Relaxed structures: Zr3Mn8Ga

One point defect at a time was put into Zr3Mn8Ga: Mn vacancy (next to 6 Mn); Zr vacancy (next to 12 Mn and 4 Zr); Zr vacancy (next to 1 Ga, 12 Mn and 3 Zr). The perfect cell has 36 atoms. Its lattice was held, and the atoms relaxed.

Zr3Mn8Ga (P3m1), spin-polarized, relaxed in PBEsol (doubtful):
{"group": "P3m1", "cell": {"a": 4.798, "c": 7.961}, "sites": [["Ga", "1c", "2/3", "1/3", 0.8816], ["Mn", "1b", "1/3", "2/3", 0.4353], ["Mn", "1b", "1/3", "2/3", 0.9444], ["Mn", "3d", 0.163, 0.326, 0.6982], ["Mn", "3d", 0.5068, 0.0135, 0.1899], ["Zr", "1a", 0, 0, 0.0006], ["Zr", "1a", 0, 0, 0.3798], ["Zr", "1c", "2/3", "1/3", 0.5195]]}

A neutral Mn vacancy (next to 6 Mn) in Zr3Mn8Ga (P3m1), 36-atom cell, spin-polarized, relaxed in PBEsol:
{"group": "P31m", "cell": {"a": 8.311, "c": 7.961}, "sites": [["Ga", "3c", 0, 0.3453, 0.881], ["Mn", "1a", 0, 0, 0.4427], ["Mn", "2b", "1/3", "2/3", 0.4344], ["Mn", "2b", "1/3", "2/3", 0.9434], ["Mn", "3c", 0, 0.1686, 0.1932], ["Mn", "3c", 0, 0.8355, 0.7002], ["Mn", "6d", 0.1568, 0.4966, 0.1874], ["Mn", "6d", 0.164, 0.6689, 0.6985], ["Zr", "3c", 0, 0.3359, 0.519], ["Zr", "3c", 0, 0.6691, 0.3798], ["Zr", "3c", 0, 0.6796, 0.9992]]}

A neutral Zr vacancy (next to 12 Mn and 4 Zr) in Zr3Mn8Ga (P3m1), 36-atom cell, spin-polarized, relaxed in PBEsol (doubtful):
{"group": "P31m", "cell": {"a": 8.311, "c": 7.961}, "sites": [["Ga", "3c", 0, 0.6698, 0.8771], ["Mn", "3c", 0, 0.1612, 0.7163], ["Mn", "3c", 0, 0.3351, 0.9449], ["Mn", "3c", 0, 0.3454, 0.436], ["Mn", "3c", 0, 0.5215, 0.1869], ["Mn", "6d", 0.1677, 0.5059, 0.692], ["Mn", "6d", 0.1687, 0.3391, 0.1923], ["Zr", "1a", 0, 0, 0.0316], ["Zr", "2b", "1/3", "2/3", 0.3811], ["Zr", "2b", "1/3", "2/3", 0.9945], ["Zr", "3c", 0, 0.6999, 0.5081]]}

A neutral Zr vacancy (next to 1 Ga, 12 Mn and 3 Zr) in Zr3Mn8Ga (P3m1), 36-atom cell, spin-polarized, relaxed in PBEsol:
{"group": "P31m", "cell": {"a": 8.311, "c": 7.961}, "sites": [["Ga", "1a", 0, 0, 0.8447], ["Ga", "2b", "1/3", "2/3", 0.8829], ["Mn", "3c", 0, 0.4844, 0.6991], ["Mn", "3c", 0, 0.6563, 0.4369], ["Mn", "3c", 0, 0.6645, 0.946], ["Mn", "3c", 0, 0.8408, 0.1815], ["Mn", "6d", 0.1635, 0.8294, 0.697], ["Mn", "6d", 0.171, 0.6618, 0.1943], ["Zr", "2b", "1/3", "2/3", 0.5157], ["Zr", "3c", 0, 0.3012, 0.3897], ["Zr", "3c", 0, 0.3299, 0.0025]]}
